Relaxed point defects in AgZnGaTe3 (Cm)

Each is one defect in a periodic cell, named by the atoms that it adds and removes. Nearby atoms may have rearranged, and its site needn't be the most stable one. Unless it was free, the lattice is the bulk crystal's, which may come from another functional.

Cd in place of one Ag atom (Ag7CdGa8Te24Zn8, charge -1), relaxed in r2SCAN+rVV10:
48
Lattice="2.6803 8.6508 -5.662 2.6803 -8.6508 -5.662 -11.7948 0 -5.6093" pbc="T T T"
Zn -2.447 -0.043 -14.983
Te -5.095 0.108 -14.36
Ga -5.904 -2.157 -13.089
Ga 1.336 -0.024 -13.089
Ga -5.886 2.236 -13.029
Te -1.209 -0.068 -12.681
Ag -1.912 -2.265 -11.186
Ag -9.161 -0.094 -11.159
Ag -1.986 2.151 -11.235
Te -4.627 -2.277 -10.796
Te 2.638 -0.029 -10.787
Te -4.718 -6.583 -10.718
Te -4.686 2.146 -10.717
Zn -5.197 4.432 -9.461
Zn -5.173 -4.454 -9.354
Zn 2.038 -2.211 -9.378
Zn -5.293 -0.132 -9.44
Zn 2.051 2.165 -9.389
Te -7.706 5.146 -9.44
Te -0.606 -6.53 -8.857
Te -0.554 2.155 -8.874
Te -7.79 -4.355 -8.823
Te -0.562 -2.191 -8.807
Te -7.811 -0.079 -8.801
Te -0.555 6.468 -8.814
Ga -8.102 2.593 -7.755
Ga -1.362 0.007 -7.464
Ga -1.404 4.282 -7.451
Ga -1.344 -4.379 -7.434
Ga -8.483 -2.173 -7.447
Te -3.91 0.064 -7.209
Te -10.923 2.185 -7.165
Te -3.966 4.279 -7.168
Te -3.893 -4.335 -7.089
Te 3.324 -2.228 -7.134
Te 3.333 2.073 -7.142
Ag 2.421 4.239 -5.794
Ag 2.636 -4.446 -5.607
Ag -4.426 -2.087 -5.622
Cd -11.673 0.024 -5.632
Ag -4.725 2.149 -5.553
Te -0.067 -4.342 -5.152
Te -7.124 -2.101 -5.195
Te -0.09 0.048 -5.184
Te -0.192 4.263 -5.128
Zn -0.659 -2.118 -3.853
Zn -0.676 2.113 -3.606
Te 0.676 -2.219 -1.626

Cd in place of one Ag atom (Ag7CdGa8Te24Zn8, atomic moments summing to 0.7 μB), relaxed in r2SCAN+rVV10:
48
Lattice="2.6803 8.6508 -5.662 2.6803 -8.6508 -5.662 -11.7948 0 -5.6093" pbc="T T T"
Te -5.077 0.032 -14.457
Ga -5.872 -2.156 -13.103
Ga 1.335 0.004 -13.125
Ga -5.892 2.181 -13.065
Te -1.215 -0.021 -12.763
Ag -1.932 2.167 -11.256
Ag -1.893 -2.201 -11.23
Ag -9.128 -0.031 -11.206
Te -4.626 -6.495 -10.767
Te -4.608 -2.19 -10.81
Te 2.569 -0.004 -10.787
Te -4.64 2.161 -10.779
Zn -5.165 -4.356 -9.387
Zn 2.034 -2.215 -9.401
Zn -5.24 -0.041 -9.434
Zn 2.043 2.205 -9.393
Zn -5.17 4.392 -9.438
Te -7.746 4.529 -8.955
Te -0.604 -6.487 -8.869
Te -7.768 -4.412 -8.856
Te -0.555 2.163 -8.871
Te -0.557 -2.178 -8.837
Te -7.793 -0.099 -8.828
Te -0.557 6.492 -8.834
Ga -8.481 -2.23 -7.475
Ga -1.342 0.005 -7.461
Ga -8.459 2.227 -7.533
Ga -1.347 4.31 -7.456
Ga -1.346 -4.333 -7.435
Te 3.36 -2.173 -7.172
Te -3.898 0.023 -7.191
Te -3.903 4.32 -7.168
Te -3.9 -4.306 -7.113
Te 3.342 2.145 -7.149
Ag 2.631 -4.309 -5.594
Ag -4.523 -2.108 -5.59
Ag -4.618 2.162 -5.615
Ag 2.597 4.327 -5.649
Te -7.238 -2.134 -5.17
Te -0.055 0.022 -5.182
Te -0.089 4.297 -5.158
Te -0.072 -4.307 -5.148
Zn -0.67 -2.12 -3.804
Zn -7.811 0.002 -3.741
Zn -0.698 2.139 -3.749
Te 0.699 -2.212 -1.57
Te 0.664 2.216 -1.531
Cd -0.003 0.003 -0.031

Cd in place of one Ag atom (Ag15CdGa16Te48Zn16, charge +1), relaxed in r2SCAN+rVV10:
96
Lattice="5.3606 8.6508 -11.324 -5.3606 8.6508 11.324 11.7948 8.6508 5.6093" pbc="T T T"
Ga 5.911 10.865 -7.471
Te 10.6 12.977 -7.206
Ag 9.916 10.814 -5.658
Ag 9.911 15.141 -5.662
Ag 2.67 4.32 -5.635
Ag 2.671 8.653 -5.621
Ag 2.67 12.982 -5.638
Te 7.19 10.807 -5.191
Zn 6.615 8.647 -3.793
Zn 6.623 12.977 -3.807
Zn 13.843 15.1 -3.806
Te 4.016 8.648 -3.214
Te 4.017 12.969 -3.225
Te 11.247 15.138 -3.247
Ga 10.48 12.966 -1.857
Ga 3.248 6.487 -1.814
Ga 3.247 10.807 -1.815
Ga 3.315 15.137 -1.823
Ga 10.48 17.297 -1.843
Te 7.923 12.976 -1.555
Te 15.153 15.142 -1.565
Te 15.154 19.463 -1.568
Te 7.924 8.65 -1.545
Te 7.922 17.302 -1.54
Ag 7.228 6.485 -0.007
Ag -0.013 8.649 0.039
Ag 7.229 10.817 -0.008
Ag 7.244 15.135 0.002
Ag 7.245 19.47 0.004
Ag -0.017 4.382 0.058
Ag -0.018 12.921 0.06
Te 11.74 12.979 0.441
Te 11.747 17.302 0.446
Te 4.51 6.491 0.476
Te 4.512 10.807 0.475
Te 4.522 15.128 0.487
Zn 11.137 10.813 1.796
Zn 11.164 15.144 1.828
Zn 11.169 19.461 1.832
Zn 3.939 4.337 1.868
Zn 3.93 8.651 1.858
Zn 3.945 12.958 1.87
Zn 3.972 17.299 1.855
Te 1.336 8.649 2.445
Te 8.559 10.826 2.41
Te 8.57 15.14 2.417
Te 8.573 19.46 2.419
Te 1.339 4.344 2.451
Te 1.342 12.955 2.45
Te 1.35 17.299 2.478
Ga 0.565 6.502 3.849
Ga 7.788 8.649 3.76
Ga 0.565 10.796 3.848
Ga 7.797 12.99 3.819
Ga 7.804 17.299 3.815
Ga 7.795 21.609 3.82
Ga 0.551 15.084 3.855
Te 5.242 8.651 4.112
Te 12.507 10.898 4.056
Te 5.241 12.979 4.121
Te 12.481 15.151 4.078
Te 5.243 17.302 4.115
Te 12.481 19.451 4.082
Te 12.507 23.705 4.055
Ag -2.684 8.65 5.678
Ag 4.55 10.814 5.66
Ag 4.556 15.142 5.667
Te 1.831 6.488 6.136
Te 9.024 8.651 6.109
Te 1.831 10.806 6.136
Te 9.06 12.99 6.113
Te 1.83 15.139 6.133
Te 9.061 17.301 6.108
Te 9.059 21.611 6.115
Zn 1.274 8.646 7.527
Zn 8.479 10.853 7.515
Zn 1.267 12.967 7.518
Zn 8.484 15.151 7.506
Zn 8.488 19.449 7.509
Te -1.339 8.646 8.091
Te 5.885 10.808 8.076
Te -1.34 12.975 8.101
Te 5.888 15.139 8.079
Te 5.889 19.457 8.078
Ga -2.046 10.807 9.5
Ga 5.12 12.978 9.468
Ga 5.118 17.298 9.47
Te 9.802 15.137 9.748
Te 2.563 12.976 9.77
Te 9.802 19.467 9.751
Te -0.838 10.819 11.809
Te 6.381 12.974 11.765
Te 6.388 17.302 11.767
Zn 5.778 15.141 13.119
Te 3.199 15.124 13.735
Cd 6.453 17.301 16.878
